Relaxed surfaces of Be4Te5Cd (P-4m2)

Miller indices refer to the conventional cell with roughly a = 4.1 Å, c = 29.6 Å. A slab's termination, or an adsorbate's site, needn't be the most stable one. Unless it was free, the lattice is the bulk crystal's, which may come from another functional.

A (100) slab (24 Be, 6 Cd and 30 Te atoms), relaxed in r2SCAN+rVV10 with the first 20 atoms held:
60
Lattice="4.0734 0 0 0 29.6171 0 0 0 24.5635" pbc="T T F"
Be 0 0 11.263
Te 2.037 1.363 11.263
Be 0 6.492 11.263
Te 2.037 7.884 11.263
Be 0 12.039 11.263
Te 2.037 13.424 11.263
Be 0 17.578 11.263
Te 2.037 18.962 11.263
Be 0 23.125 11.263
Te 2.037 24.481 11.263
Cd 2.037 3.25 13.3
Te 0 5.136 13.3
Be 2.037 9.27 13.3
Te 0 10.655 13.3
Be 2.037 14.809 13.3
Te 0 16.193 13.3
Be 2.037 20.347 13.3
Te 0 21.733 13.3
Cd 2.037 26.367 13.3
Te 0 28.254 13.3
Te 2.037 1.319 6.795
Te 2.037 24.497 6.808
Te 2.037 7.912 7.143
Te 2.037 13.507 7.12
Te 2.037 19.06 7.123
Be 0 0.309 7.584
Be 0 23.502 7.601
Be 0 6.803 7.744
Be 0 12.415 7.729
Be 0 17.97 7.734
Cd 2.037 3.073 8.995
Cd 2.037 26.243 9.019
Be 2.037 9.234 9.206
Be 2.037 14.786 9.211
Be 2.037 20.353 9.208
Te 0 21.753 9.245
Te 0 28.19 9.234
Te 0 4.997 9.279
Te 0 10.616 9.272
Te 0 16.167 9.275
Te 2.037 7.85 15.278
Te 2.037 13.393 15.286
Te 2.037 18.923 15.279
Te 2.037 1.38 15.436
Be 0 6.454 15.397
Be 0 12.013 15.355
Be 0 17.548 15.351
Be 0 23.101 15.395
Te 2.037 24.486 15.435
Be 0 29.589 15.442
Be 2.037 9.642 16.825
Be 2.037 15.186 16.836
Be 2.037 20.693 16.848
Cd 2.037 3.673 16.923
Cd 2.037 26.757 16.95
Te 0 10.732 17.444
Te 0 16.276 17.447
Te 0 21.774 17.465
Te 0 5.356 17.557
Te 0 28.434 17.579

A (1 1 10) slab (40 Be, 10 Cd and 50 Te atoms), relaxed in r2SCAN+rVV10 with the first 28 atoms held:
100
Lattice="5.7607 0 0 0 41.3134 0 0 0 23.6063" pbc="T T F"
Be 0 33.902 10.007
Be 0 29.903 10.135
Te 4.32 31.905 10.073
Te 4.32 27.926 10.222
Te 1.44 12.53 11.32
Be 2.88 10.554 11.407
Be 2.88 6.554 11.535
Te 1.44 8.551 11.468
Te 1.44 4.557 11.602
Cd 2.88 14.886 11.602
Te 1.44 0.564 11.736
Be 2.88 2.561 11.669
Te 1.44 21.205 11.721
Be 2.88 19.224 11.803
Be 2.88 39.881 11.803
Te 1.44 17.243 11.885
Be 2.88 35.887 11.937
Te 1.44 37.884 11.87
Cd 2.88 23.562 12.004
Te 1.44 33.891 12.004
Te 1.44 29.897 12.138
Be 2.88 31.894 12.071
Be 2.88 27.894 12.2
Te 1.44 25.918 12.287
Te 4.32 10.522 13.385
Te 4.32 6.543 13.533
Be 0 8.545 13.472
Be 0 4.546 13.6
Te 1.584 16.631 6.941
Te 1.417 12.574 7.278
Te 1.523 25.375 7.291
Te 1.378 8.512 7.385
Te 1.369 4.494 7.511
Te 1.145 21.503 7.498
Te 1.362 0.499 7.645
Be 2.569 14.622 7.813
Cd 2.468 19.103 7.797
Te 1.359 37.84 7.777
Be 2.509 10.545 7.924
Te 1.08 30.093 7.916
Te 1.337 33.903 7.93
Be 2.5 6.517 8.059
Be 2.499 23.376 8.136
Be 2.497 2.514 8.191
Cd 2.479 27.771 8.195
Be 2.497 39.844 8.329
Be 2.495 35.884 8.473
Be 2.448 31.916 8.571
Be 0.021 12.568 9.307
Te 4.429 14.616 9.279
Cd 0.162 16.997 9.349
Be 0.021 8.538 9.432
Te 4.359 10.552 9.416
Be 0.026 4.527 9.568
Te 4.352 6.534 9.554
Te 4.344 23.327 9.646
Be 0.022 0.536 9.705
Te 4.347 2.535 9.685
Be 5.759 21.31 9.664
Te 4.351 19.297 9.8
Cd 0.163 25.656 9.751
Be 0.026 37.869 9.84
Te 4.347 39.86 9.823
Te 4.342 35.889 9.966
Te 4.342 2.559 13.64
Be 0.026 0.579 13.766
Te 4.351 19.151 13.806
Te 4.347 39.902 13.783
Cd 0.163 12.793 13.855
Be 5.759 17.138 13.942
Te 4.347 35.913 13.921
Be 0.022 37.912 13.902
Te 4.344 15.121 13.96
Be 0.026 33.921 14.038
Te 4.352 31.914 14.053
Te 4.359 27.896 14.19
Be 0.021 29.91 14.174
Cd 0.162 21.451 14.258
Te 4.429 23.832 14.327
Be 0.021 25.88 14.299
Be 2.448 6.532 15.035
Be 2.495 2.564 15.133
Be 2.497 39.918 15.277
Cd 2.479 10.677 15.411
Be 2.497 35.934 15.415
Be 2.499 15.072 15.47
Be 2.5 31.931 15.547
Te 1.337 4.545 15.676
Te 1.08 8.355 15.69
Be 2.509 27.903 15.682
Te 1.359 0.608 15.83
Cd 2.468 19.345 15.809
Be 2.569 23.826 15.794
Te 1.362 37.949 15.961
Te 1.145 16.945 16.108
Te 1.369 33.954 16.096
Te 1.378 29.936 16.221
Te 1.523 13.073 16.315
Te 1.417 25.874 16.328
Te 1.584 21.817 16.666

A (201) slab (48 Be, 12 Cd and 60 Te atoms), relaxed in r2SCAN+rVV10 with the first 44 atoms held:
120
Lattice="4.0734 0 0 0 59.3741 0 0 0 26.4779" pbc="T T F"
Cd 2.037 26.165 11.031
Te 0 28.047 11.16
Te 2.037 1.081 11.347
Be 0 59.095 11.254
Cd 2.037 32.65 11.477
Te 0 34.531 11.606
Be 0 6.197 11.699
Te 2.037 7.586 11.795
Be 2.037 38.656 11.89
Te 0 40.037 11.985
Be 0 11.731 12.08
Te 2.037 13.113 12.175
Be 2.037 44.181 12.27
Te 0 45.563 12.365
Be 0 17.257 12.46
Te 2.037 18.638 12.555
Be 2.037 49.707 12.65
Te 0 51.089 12.745
Be 0 22.791 12.84
Te 2.037 24.144 12.933
Cd 2.037 55.713 13.063
Te 0 57.595 13.192
Be 0 29.268 13.286
Te 2.037 30.628 13.379
Cd 2.037 2.823 13.509
Te 0 4.705 13.638
Be 0 35.745 13.731
Te 2.037 37.134 13.827
Be 2.037 8.829 13.922
Te 0 10.21 14.017
Be 0 41.279 14.112
Te 2.037 42.66 14.207
Be 2.037 14.354 14.302
Te 0 15.736 14.397
Be 0 46.804 14.492
Te 2.037 48.186 14.587
Be 2.037 19.88 14.682
Te 0 21.262 14.777
Be 0 52.338 14.872
Te 2.037 53.691 14.965
Cd 2.037 25.886 15.095
Te 0 27.768 15.224
Be 0 58.815 15.318
Te 2.037 0.801 15.411
Te 2.037 1.542 6.807
Te 0 35.081 7.382
Be 0 0.505 7.474
Te 2.037 7.915 7.671
Te 0 40.407 7.847
Te 2.037 13.478 8.043
Cd 2.037 33.43 7.998
Be 0 6.777 8.188
Te 0 45.923 8.224
Te 2.037 19.018 8.431
Be 2.037 39.289 8.389
Be 0 12.351 8.575
Te 2.037 24.602 8.628
Te 0 51.382 8.558
Be 2.037 44.795 8.758
Be 0 17.89 8.964
Te 2.037 30.848 8.975
Te 0 58.003 8.992
Be 2.037 50.257 9.111
Cd 2.037 2.984 9.269
Be 0 23.512 9.288
Cd 2.037 56.191 9.305
Te 0 4.872 9.605
Be 0 36.027 9.634
Be 0 29.834 9.676
Be 2.037 9.081 9.841
Te 2.037 37.393 9.815
Te 0 10.45 9.993
Be 0 41.537 10.035
Be 2.037 14.614 10.222
Te 2.037 42.905 10.188
Te 0 15.984 10.377
Be 0 47.044 10.41
Be 2.037 20.176 10.598
Te 2.037 48.41 10.575
Te 0 21.576 10.719
Be 0 52.532 10.722
Te 2.037 53.953 10.788
Te 0 34.137 15.555
Be 0 5.865 15.831
Te 2.037 7.269 15.798
Cd 2.037 32.187 15.831
Be 2.037 38.336 15.988
Te 0 39.72 15.996
Be 0 11.427 16.163
Te 2.037 12.806 16.186
Be 2.037 43.885 16.351
Te 0 45.263 16.378
Be 0 16.953 16.536
Te 2.037 18.326 16.559
Be 2.037 49.461 16.737
Te 0 50.845 16.789
Be 0 22.497 16.963
Cd 2.037 2.942 17.117
Te 2.037 23.858 17.087
Be 0 35.81 17.229
Cd 2.037 55.55 17.227
Te 0 57.424 17.276
Be 2.037 8.955 17.464
Be 0 29.052 17.532
Be 0 41.41 17.663
Te 2.037 30.38 17.838
Te 0 4.579 17.877
Be 2.037 14.491 17.858
Te 2.037 36.868 17.932
Be 0 46.967 18.04
Te 0 10 18.153
Be 2.037 19.989 18.25
Te 2.037 42.456 18.342
Te 0 15.535 18.538
Be 0 52.594 18.476
Te 2.037 48.006 18.717
Cd 2.037 26.02 18.774
Te 0 21.018 18.933
Te 2.037 53.536 19.269
Te 0 27.609 19.527

A (101) slab (24 Be, 6 Cd and 30 Te atoms), relaxed in r2SCAN+rVV10 with the first 20 atoms held:
60
Lattice="4.0734 0 0 0 29.8959 0 0 0 25.9856" pbc="T T F"
Cd 2.037 25.289 11.225
Be 0 10.817 11.291
Te 2.037 12.189 11.48
Te 0 27.158 11.482
Be 0 16.304 12.046
Cd 2.037 1.832 12.111
Te 2.037 17.676 12.234
Te 0 3.7 12.368
Be 0 21.799 12.801
Be 2.037 7.796 12.931
Te 2.037 23.143 12.986
Te 0 9.168 13.12
Be 2.037 13.283 13.686
Be 0 28.231 13.686
Te 0 14.655 13.875
Te 2.037 29.582 13.872
Be 2.037 18.77 14.441
Be 0 4.767 14.57
Te 0 20.142 14.629
Te 2.037 6.146 14.76
Te 0 27.895 7.297
Te 2.037 12.835 7.369
Be 0 11.706 7.81
Cd 2.037 26.22 7.839
Te 2.037 18.305 8.103
Te 0 4.484 8.151
Cd 2.037 2.736 8.578
Be 0 17.145 8.567
Te 2.037 23.583 8.631
Te 0 9.644 9.006
Be 0 22.55 9.281
Be 2.037 8.493 9.433
Be 0 28.788 9.571
Te 2.037 0.269 9.732
Be 2.037 13.821 9.653
Te 0 15.169 9.87
Be 2.037 19.259 10.371
Be 0 5.227 10.459
Te 0 20.642 10.616
Te 2.037 6.613 10.772
Be 0 10.216 15.394
Te 2.037 11.606 15.437
Te 0 26.55 15.45
Cd 2.037 24.575 15.553
Be 0 15.726 16.111
Te 2.037 17.085 16.19
Te 0 3.023 16.32
Cd 2.037 1.104 16.388
Be 2.037 7.376 16.991
Be 0 21.316 16.957
Te 0 8.706 17.21
Be 2.037 13.164 17.23
Be 0 28.041 17.326
Te 2.037 22.601 17.405
Te 0 14.161 17.984
Be 2.037 18.64 17.998
Be 0 4.669 18.073
Te 2.037 28.919 18.26
Te 2.037 5.657 18.791
Te 0 19.58 18.753
